Relaxed structures: Pnma TiSi(001) on I4/mmm Ba2ZrO4(110)

5 cells of TiSi(001) on 3 of Ba2ZrO4(110), with [1-10] along [1-1-1]; the film is strained by +4.9% and −3.6% in the plane and +0.0% along its normal. The learned potential PET-MAD placed the film on the substrate, for up to three pairs of terminations. DFT then relaxed up to 6 Å on each side of the interface, with the rest of the substrate held and the rest of the film rigid, and the same atoms of each slab alone.

The interface (42 Ba, 84 O, 50 Si, 50 Ti and 21 Zr atoms), relaxed in r2SCAN+rVV10:
247
Lattice="2.9569 6.7154 0 -14.7843 6.7154 0 0 0 46.08" pbc="T T F"
O -10.798 6.72 6.766
O -4.885 6.72 6.766
O 1.029 6.72 6.766
O 0.184 2.02 7.799
Ba -3.084 2.055 7.846
O -8.686 4.699 7.788
Ba -6.04 4.666 7.842
O -2.772 4.699 7.788
Ba -0.126 4.666 7.842
Zr -9.147 6.717 7.808
Zr -3.233 6.717 7.808
Zr 2.681 6.717 7.808
O -8.687 8.736 7.799
O -2.773 8.736 7.799
Ba -11.955 8.771 7.846
Ba -6.041 8.771 7.846
O -11.643 11.415 7.788
Ba -8.997 11.381 7.842
O -13.174 6.716 9.188
O -7.26 6.716 9.188
O -1.346 6.716 9.188
O -10.19 6.713 9.484
O -4.276 6.713 9.484
O 1.638 6.713 9.484
Ba 0.011 1.976 10.805
O -2.953 2.127 10.752
O -5.917 4.588 10.752
O -0.003 4.588 10.752
Ba -8.855 4.741 10.806
Ba -2.942 4.741 10.806
Zr -11.856 6.715 10.76
Zr -5.942 6.715 10.76
Zr -0.029 6.715 10.76
Ba -8.86 8.691 10.805
Ba -2.946 8.691 10.805
O -11.823 8.842 10.752
O -5.91 8.842 10.752
O -8.873 11.304 10.752
Ba -11.812 11.457 10.806
O -13.306 6.715 12.269
O -10.349 6.715 12.269
O -7.392 6.715 12.269
O -4.435 6.715 12.269
O -1.478 6.715 12.269
O 1.478 6.715 12.269
Zr 0 0 13.747
Ba -2.957 1.982 13.747
O 0 2.119 13.747
O -8.871 4.597 13.747
O -2.957 4.597 13.747
Ba -5.914 4.733 13.747
Ba 0 4.733 13.747
Zr -8.871 6.715 13.747
Zr -2.957 6.715 13.747
Ba -11.827 8.698 13.747
Ba -5.914 8.698 13.747
O -8.871 8.834 13.747
O -2.957 8.834 13.747
O -11.827 11.312 13.747
Ba -8.871 11.448 13.747
O -13.306 6.715 15.226
O -10.349 6.715 15.226
O -7.392 6.715 15.226
O -4.435 6.715 15.226
O -1.478 6.715 15.226
O 1.478 6.715 15.226
Ba 0 1.982 16.704
O -2.957 2.119 16.704
O -5.914 4.597 16.704
O 0 4.597 16.704
Ba -8.871 4.733 16.704
Ba -2.957 4.733 16.704
Zr -11.827 6.715 16.704
Zr -5.914 6.715 16.704
Zr 0 6.715 16.704
Ba -8.871 8.698 16.704
Ba -2.957 8.698 16.704
O -11.827 8.834 16.704
O -5.914 8.834 16.704
O -8.871 11.312 16.704
Ba -11.827 11.448 16.704
O -13.306 6.715 18.182
O -10.349 6.715 18.182
O -7.392 6.715 18.182
O -4.435 6.715 18.182
O -1.478 6.715 18.182
O 1.478 6.715 18.182
Zr 0 0 19.661
Ba -2.957 1.982 19.661
O 0 2.119 19.661
O -8.871 4.597 19.661
O -2.957 4.597 19.661
Ba -5.914 4.733 19.661
Ba 0 4.733 19.661
Zr -8.871 6.715 19.661
Zr -2.957 6.715 19.661
Ba -11.827 8.698 19.661
Ba -5.914 8.698 19.661
O -8.871 8.834 19.661
O -2.957 8.834 19.661
O -11.827 11.312 19.661
Ba -8.871 11.448 19.661
O -13.306 6.715 21.139
O -10.349 6.715 21.139
O -7.392 6.715 21.139
O -4.435 6.715 21.139
O -1.478 6.715 21.139
O 1.478 6.715 21.139
O -11.807 8.872 22.408
Ba 0.013 2.028 22.549
O -6.073 4.56 22.452
O 0.042 4.596 22.479
Ba -8.836 4.733 22.508
Ba -2.931 4.697 22.546
Ba -8.823 8.709 22.45
O -5.877 8.793 22.525
Ba -11.834 11.495 22.526
Zr -5.926 6.619 22.637
Zr -11.827 6.837 22.612
Ba -3.001 8.639 22.595
O -8.703 11.347 22.576
Zr -0.007 6.656 22.712
O -3.058 2.043 22.766
O -4.368 6.385 23.931
O -13.261 6.536 24.047
O 1.641 6.65 24.069
O -7.443 6.938 24.126
O -10.338 7.076 24.204
O -1.463 6.357 24.331
O 0.68 2.285 25.121
O -8.849 4.798 25.233
O -3.12 8.55 25.287
Ba -5.966 8.843 25.259
Ba -8.748 11.456 25.257
Ba -3.376 1.938 25.606
Zr -8.937 6.75 25.584
Zr -14.606 7.116 25.565
Zr -3.339 6.567 25.692
Ba 0.314 4.841 25.779
Ba -6.253 4.347 26.021
Ba -11.515 9.04 26.09
O -3.471 4.458 26.232
O -8.586 8.819 26.239
O -11.237 11.824 26.33
O -5.336 6.704 26.438
O 1.44 7.372 26.652
O -10.451 6.443 27.057
Ti -8.169 9.418 28.123
Ti -3.201 4.304 28.188
Si -10.897 5.191 28.209
Ti -10.666 12.076 28.169
Ti -5.411 6.939 28.32
Si -13.321 7.811 28.307
Ti -1.107 1.357 28.371
Si -2.845 6.759 28.403
Si -5.521 9.384 28.361
Si -0.768 3.793 28.493
Si -3.51 1.867 29.201
Si -5.75 4.606 29.268
Si -8.109 7.183 29.263
Si -10.573 9.831 29.266
Si 1.845 5.785 29.402
Ti -10.929 7.349 29.47
Ti -8.561 4.742 29.594
Ti -0.757 6.025 29.589
Ti -3.253 8.865 29.595
Ti -13.278 10.007 29.556
Ti -3.844 6.045 30.747
Ti -8.608 11.385 30.713
Ti -1.546 3.286 30.845
Si -4.167 3.562 30.781
Si -6.51 6.258 30.812
Ti -13.985 7.305 30.79
Ti -6.273 8.728 30.755
Si -8.919 8.896 30.766
Si -11.273 11.546 30.822
Si 1.091 7.544 30.855
Si 0.824 2.841 31.915
Ti -6.536 4.019 31.931
Si -9.23 4.217 31.928
Si -1.523 5.555 31.921
Ti -8.893 6.688 31.943
Si -11.595 6.88 31.884
Ti -1.234 8.04 31.948
Si -3.905 8.254 31.921
Ti -11.271 9.335 31.945
Ti 1.156 5.31 31.986
Ti -3.484 4.059 33.23
Ti -5.85 6.751 33.243
Ti -8.218 9.422 33.222
Ti -10.578 12.108 33.233
Ti -1.113 1.366 33.255
Si -0.813 3.837 33.34
Si -10.866 5.181 33.34
Si -3.178 6.524 33.34
Si -13.232 7.867 33.34
Si -5.544 9.21 33.34
Si -3.474 1.823 34.384
Si -5.839 4.509 34.384
Si 1.849 5.852 34.384
Si -8.204 7.195 34.384
Si -10.57 9.881 34.384
Ti -8.504 4.723 34.48
Ti -0.816 6.066 34.48
Ti -10.87 7.409 34.48
Ti -3.182 8.752 34.48
Ti -13.235 10.095 34.48
Ti -1.543 3.314 35.748
Ti -3.909 6.001 35.748
Ti -13.962 7.344 35.748
Ti -6.274 8.687 35.748
Ti -8.64 11.373 35.748
Si -1.84 0.848 35.802
Si -4.205 3.534 35.802
Si -6.571 6.22 35.802
Si -8.936 8.906 35.802
Si -11.302 11.592 35.802
Si 0.812 2.857 36.885
Ti -6.568 3.985 36.936
Si -9.242 4.2 36.885
Ti 1.12 5.328 36.936
Si -1.554 5.543 36.885
Ti -8.933 6.671 36.936
Si -11.607 6.886 36.885
Ti -1.246 8.015 36.936
Si -3.919 8.229 36.885
Ti -11.299 9.358 36.936
Ti -1.169 1.372 38.179
Ti -3.535 4.058 38.179
Ti -5.9 6.744 38.179
Ti -8.266 9.43 38.179
Ti -10.631 12.117 38.179
Si -0.82 3.842 38.421
Si -10.873 5.185 38.421
Si -3.185 6.528 38.421
Si -13.239 7.871 38.421
Si -5.551 9.214 38.421
Ti -8.317 4.867 39.26
Ti -0.63 6.211 39.26
Ti -10.683 7.554 39.26
Ti -2.995 8.897 39.26
Ti -13.048 10.24 39.26
Si -3.422 1.907 39.374
Si -5.787 4.594 39.374
Si 1.9 5.937 39.374
Si -8.153 7.28 39.374
Si -10.518 9.966 39.374

The strained slab of Pnma TiSi(001) alone (50 Si and 50 Ti atoms), relaxed in r2SCAN+rVV10:
100
Lattice="2.9569 6.7154 0 -14.7843 6.7154 0 0 0 25.6" pbc="T T F"
Si -0.736 3.942 7.25
Si -10.789 5.285 7.25
Si -3.101 6.628 7.25
Si -13.154 7.971 7.25
Si -5.466 9.314 7.25
Ti -0.89 1.528 7.374
Ti -3.256 4.214 7.374
Ti -5.621 6.9 7.374
Ti -7.987 9.586 7.374
Ti -10.352 12.273 7.374
Si -3.424 1.854 8.198
Si -5.79 4.54 8.198
Si 1.898 5.883 8.198
Si -8.155 7.226 8.198
Si -10.521 9.912 8.198
Ti -8.547 4.738 8.475
Ti -0.859 6.081 8.475
Ti -10.913 7.424 8.475
Ti -3.225 8.767 8.475
Ti -13.278 10.11 8.475
Ti -1.531 3.324 9.713
Ti -3.897 6.01 9.713
Ti -13.95 7.353 9.713
Ti -6.262 8.696 9.713
Ti -8.627 11.382 9.713
Si -1.828 0.847 9.76
Si -4.194 3.533 9.76
Si -6.559 6.219 9.76
Si -8.924 8.905 9.76
Si -11.29 11.591 9.76
Si 0.835 2.87 10.853
Ti -6.543 3.993 10.887
Si -9.218 4.213 10.853
Ti 1.144 5.336 10.887
Si -1.53 5.557 10.853
Ti -8.909 6.679 10.887
Si -11.584 6.9 10.853
Ti -1.221 8.022 10.887
Si -3.896 8.243 10.853
Ti -11.274 9.366 10.887
Ti -1.107 1.377 12.18
Ti -3.473 4.064 12.18
Ti -5.838 6.75 12.18
Ti -8.203 9.436 12.18
Ti -10.569 12.122 12.18
Si -0.806 3.844 12.278
Si -10.859 5.187 12.278
Si -3.171 6.53 12.278
Si -13.225 7.873 12.278
Si -5.537 9.216 12.278
Si -3.467 1.83 13.322
Si -5.832 4.516 13.322
Si 1.856 5.859 13.322
Si -8.197 7.202 13.322
Si -10.563 9.888 13.322
Ti -8.497 4.729 13.418
Ti -0.809 6.072 13.418
Ti -10.863 7.415 13.418
Ti -3.175 8.758 13.418
Ti -13.228 10.102 13.418
Si -1.833 0.854 14.74
Ti -1.536 3.321 14.686
Si -4.198 3.541 14.74
Ti -3.902 6.007 14.686
Si -6.564 6.227 14.74
Ti -13.955 7.35 14.686
Ti -6.267 8.694 14.686
Si -8.929 8.913 14.74
Ti -8.633 11.38 14.686
Si -11.295 11.599 14.74
Si 0.819 2.864 15.823
Si -9.235 4.207 15.823
Si -1.547 5.55 15.823
Si -11.6 6.893 15.823
Si -3.912 8.236 15.823
Ti -6.561 3.992 15.875
Ti 1.127 5.335 15.875
Ti -8.926 6.678 15.875
Ti -1.239 8.021 15.875
Ti -11.292 9.364 15.875
Ti -1.162 1.379 17.117
Ti -3.528 4.065 17.117
Ti -5.893 6.751 17.117
Ti -8.259 9.437 17.117
Ti -10.624 12.123 17.117
Si -0.813 3.848 17.359
Si -10.866 5.191 17.359
Si -3.178 6.535 17.359
Si -13.232 7.878 17.359
Si -5.544 9.221 17.359
Ti -8.31 4.874 18.198
Ti -0.622 6.217 18.198
Ti -10.676 7.56 18.198
Ti -2.988 8.903 18.198
Ti -13.041 10.247 18.198
Si -3.415 1.914 18.312
Si -5.78 4.6 18.312
Si 1.907 5.943 18.312
Si -8.146 7.287 18.312
Si -10.511 9.973 18.312
